Relaxed structures from a DFT study of interstitial H in GaN (P63mc)

They can include metastable forms, forms that only their symmetry keeps from distorting, and reference structures, such as a clean host or a free molecule. Many lattices were held, and may come from another functional. Learned potentials proposed many of the starting structures, and made any amorphous part.

A supercell with the defect (36 Ga, 1 H and 36 N atoms, charge -1), relaxed in r2SCAN:
73
Lattice="-7.9599 2.7574 5.1846 7.9599 -2.7574 5.1846 4.7759 8.2721 5.1846" pbc="T T T"
N -0.001 1.837 1.935
Ga -1.59 0.902 2.564
Ga 1.579 0.924 2.609
N 6.36 -1.837 4.547
N -1.589 0.83 4.478
N -3.259 3.72 4.475
N 0.079 3.714 4.475
N 3.208 3.686 4.539
N 1.552 0.933 4.559
N 4.762 0.924 4.551
Ga 4.76 -0.923 5.175
Ga 3.153 1.842 5.17
Ga 6.362 1.848 5.171
Ga -3.077 1.9 5.217
Ga -0.103 1.895 5.213
Ga -1.59 4.464 5.219
Ga 1.614 4.608 5.167
Ga 4.789 4.601 5.196
Ga 3.193 7.354 5.174
H -1.594 2.758 5.841
N 4.78 -0.919 7.122
N 3.176 1.846 7.114
N 6.372 1.834 7.118
N -4.781 4.596 7.14
N 1.587 4.594 7.127
N 4.781 4.586 7.148
N 3.185 7.331 7.117
N 0.009 7.364 7.147
N 6.355 7.352 7.149
N -3.231 1.816 7.194
N 0.039 1.814 7.188
N -1.595 4.646 7.195
N 7.952 4.586 7.151
Ga 4.767 0.928 7.745
Ga 7.977 0.926 7.746
Ga -1.595 0.933 7.775
Ga 1.612 0.911 7.792
Ga -3.181 3.674 7.78
Ga -0.011 3.672 7.773
Ga 3.179 3.673 7.772
Ga 6.37 3.652 7.802
Ga 9.556 3.682 7.774
Ga -4.768 6.438 7.772
Ga 1.59 6.431 7.772
Ga 4.773 6.426 7.784
Ga 7.934 6.421 7.801
Ga -1.587 6.463 7.797
Ga 0.021 9.2 7.802
N 1.583 0.915 9.744
N -0.004 3.678 9.73
N 3.176 3.687 9.724
N 9.56 3.694 9.726
N 1.582 6.427 9.724
N 4.787 6.405 9.735
N -1.578 6.456 9.748
N -3.168 9.196 9.731
N 6.374 3.622 9.753
N 7.937 6.424 9.751
N 0.041 9.215 9.754
Ga -0.006 1.836 10.358
Ga 3.165 1.848 10.364
Ga 1.588 4.599 10.358
Ga 4.794 4.564 10.369
Ga 7.945 4.577 10.378
Ga 3.188 7.323 10.355
Ga 0.015 7.377 10.381
Ga 6.354 7.366 10.38
Ga -1.565 10.11 10.38
N 1.61 4.606 12.3
N 4.778 4.607 12.324
N 6.381 7.347 12.335
N 3.187 7.359 12.316
Ga 4.78 6.443 12.961

A supercell with the defect (36 Ga, 1 H and 36 N atoms, charge -1), relaxed in HSE06:
73
Lattice="-7.9599 2.7574 5.1846 7.9599 -2.7574 5.1846 4.7759 8.2721 5.1846" pbc="T T T"
N -0.001 1.837 1.936
Ga -1.59 0.903 2.565
Ga 1.58 0.924 2.607
N 6.361 -1.838 4.547
N -1.589 0.833 4.48
N -3.257 3.719 4.477
N 0.076 3.713 4.477
N 3.207 3.686 4.54
N 1.557 0.931 4.557
N 4.764 0.924 4.551
Ga 4.762 -0.923 5.174
Ga 3.155 1.841 5.17
Ga 6.363 1.847 5.171
Ga -3.079 1.899 5.216
Ga -0.1 1.893 5.212
Ga -1.59 4.467 5.218
Ga 1.612 4.607 5.165
Ga 4.788 4.601 5.194
Ga 3.192 7.354 5.174
H -1.594 2.759 5.859
N 4.78 -0.919 7.123
N 3.177 1.845 7.116
N 6.371 1.834 7.12
N -4.78 4.597 7.139
N 1.588 4.594 7.128
N 4.78 4.587 7.148
N 3.185 7.332 7.119
N 0.008 7.363 7.147
N 6.355 7.351 7.149
N -3.232 1.815 7.195
N 0.04 1.814 7.189
N -1.595 4.647 7.196
N 7.953 4.586 7.151
Ga 4.767 0.927 7.747
Ga 7.976 0.925 7.747
Ga -1.595 0.934 7.773
Ga 1.612 0.91 7.791
Ga -3.18 3.674 7.778
Ga -0.011 3.671 7.772
Ga 3.179 3.673 7.771
Ga 6.369 3.653 7.799
Ga 9.556 3.682 7.773
Ga -4.768 6.438 7.771
Ga 1.59 6.43 7.771
Ga 4.773 6.427 7.782
Ga 7.935 6.422 7.801
Ga -1.587 6.462 7.796
Ga 0.02 9.199 7.799
N 1.584 0.915 9.745
N -0.003 3.678 9.731
N 3.176 3.686 9.725
N 9.56 3.693 9.726
N 1.582 6.426 9.725
N 4.785 6.407 9.735
N -1.58 6.455 9.749
N -3.17 9.196 9.732
N 6.373 3.629 9.751
N 7.939 6.425 9.752
N 0.036 9.212 9.752
Ga -0.005 1.836 10.358
Ga 3.167 1.847 10.362
Ga 1.589 4.599 10.357
Ga 4.792 4.567 10.368
Ga 7.946 4.578 10.377
Ga 3.187 7.326 10.353
Ga 0.014 7.376 10.38
Ga 6.355 7.366 10.378
Ga -1.566 10.109 10.379
N 1.609 4.606 12.302
N 4.778 4.607 12.325
N 6.38 7.347 12.334
N 3.186 7.359 12.317
Ga 4.78 6.443 12.96

A supercell with the defect (36 Ga, 1 H and 36 N atoms, charge -1), relaxed in PBEsol:
73
Lattice="-7.9599 2.7574 5.1846 7.9599 -2.7574 5.1846 4.7759 8.2721 5.1846" pbc="T T T"
N -0.001 1.837 1.935
Ga -1.59 0.903 2.565
Ga 1.581 0.924 2.607
N 6.361 -1.837 4.545
N -1.589 0.833 4.479
N 4.763 0.924 4.549
N -3.257 3.719 4.476
N 0.076 3.712 4.476
N 3.208 3.686 4.539
N 1.555 0.932 4.557
Ga 4.761 -0.923 5.174
Ga 3.155 1.841 5.17
Ga 6.363 1.847 5.171
Ga -3.081 1.897 5.216
Ga -0.098 1.892 5.212
Ga -1.59 4.468 5.218
Ga 1.613 4.607 5.166
Ga 4.788 4.601 5.196
Ga 3.192 7.354 5.174
H -1.594 2.758 5.872
N 4.78 -0.919 7.122
N 3.177 1.846 7.113
N 6.372 1.834 7.118
N -4.78 4.597 7.139
N 1.587 4.593 7.126
N 4.78 4.587 7.148
N 3.184 7.331 7.117
N 0.009 7.364 7.146
N 6.355 7.351 7.149
N -3.233 1.815 7.193
N 0.041 1.813 7.188
N -1.595 4.649 7.195
N 7.952 4.586 7.15
Ga 4.768 0.928 7.746
Ga 7.977 0.926 7.746
Ga -1.595 0.935 7.772
Ga 1.614 0.91 7.794
Ga -3.179 3.674 7.778
Ga -0.012 3.671 7.771
Ga 3.179 3.673 7.772
Ga 6.369 3.653 7.801
Ga 9.556 3.682 7.774
Ga -4.768 6.439 7.772
Ga 1.59 6.43 7.772
Ga 4.772 6.427 7.783
Ga 7.934 6.421 7.803
Ga -1.587 6.465 7.798
Ga 0.021 9.199 7.8
N 1.584 0.914 9.745
N -0.003 3.678 9.729
N 3.176 3.687 9.724
N 9.559 3.693 9.725
N 1.581 6.427 9.724
N 4.787 6.406 9.735
N -1.579 6.456 9.749
N -3.17 9.196 9.73
N 6.373 3.625 9.751
N 7.938 6.425 9.752
N 0.039 9.213 9.753
Ga -0.006 1.836 10.357
Ga 3.166 1.847 10.363
Ga 1.588 4.599 10.357
Ga 4.793 4.566 10.369
Ga 7.945 4.578 10.378
Ga 3.187 7.324 10.354
Ga 0.014 7.376 10.382
Ga 6.355 7.366 10.38
Ga -1.567 10.108 10.38
N 1.61 4.606 12.3
N 4.778 4.608 12.323
N 6.381 7.346 12.334
N 3.186 7.36 12.315
Ga 4.779 6.444 12.961

A supercell with the defect (36 Ga, 1 H and 36 N atoms, charge -1), relaxed in RPBE:
73
Lattice="-7.9599 2.7574 5.1846 7.9599 -2.7574 5.1846 4.7759 8.2721 5.1846" pbc="T T T"
N 0 1.837 1.934
Ga -1.589 0.903 2.563
Ga 1.58 0.924 2.608
N 6.36 -1.837 4.544
N -1.589 0.832 4.478
N 4.762 0.924 4.549
N -3.257 3.719 4.475
N 0.078 3.713 4.475
N 3.209 3.687 4.539
N 1.552 0.933 4.558
Ga 4.76 -0.923 5.172
Ga 3.154 1.841 5.168
Ga 6.362 1.848 5.169
Ga -3.081 1.897 5.216
Ga -0.098 1.891 5.212
Ga -1.59 4.467 5.218
Ga 1.614 4.608 5.167
Ga 4.788 4.602 5.197
Ga 3.193 7.354 5.173
H -1.593 2.758 5.874
N 4.781 -0.919 7.12
N 3.178 1.846 7.112
N 6.372 1.834 7.116
N -4.78 4.596 7.14
N 1.586 4.593 7.126
N 4.78 4.587 7.149
N 3.184 7.33 7.116
N 0.01 7.365 7.147
N 6.354 7.352 7.149
N -3.237 1.813 7.194
N 0.045 1.81 7.188
N 7.951 4.584 7.151
N -1.596 4.653 7.196
Ga 4.769 0.928 7.744
Ga 7.977 0.925 7.744
Ga -1.595 0.937 7.769
Ga 1.618 0.908 7.795
Ga -3.178 3.673 7.776
Ga -0.013 3.67 7.768
Ga 3.178 3.673 7.771
Ga 6.369 3.651 7.802
Ga 9.556 3.682 7.774
Ga -4.768 6.439 7.772
Ga 1.59 6.43 7.772
Ga 4.771 6.427 7.784
Ga 7.93 6.419 7.804
Ga -1.587 6.469 7.799
Ga 0.023 9.2 7.802
N 1.584 0.914 9.746
N -0.004 3.678 9.727
N 3.176 3.687 9.724
N 9.559 3.694 9.725
N 1.58 6.427 9.724
N 4.787 6.405 9.736
N -3.168 9.196 9.731
N 6.374 3.621 9.753
N 7.936 6.424 9.753
N -1.579 6.457 9.75
N 0.042 9.215 9.754
Ga -0.007 1.836 10.356
Ga 3.166 1.848 10.365
Ga 1.587 4.598 10.356
Ga 4.794 4.564 10.369
Ga 7.945 4.577 10.378
Ga 3.187 7.323 10.355
Ga 0.015 7.378 10.382
Ga 6.354 7.367 10.381
Ga -1.565 10.108 10.381
N 1.611 4.606 12.3
N 4.777 4.609 12.323
N 6.382 7.346 12.335
N 3.186 7.361 12.315
Ga 4.779 6.445 12.961
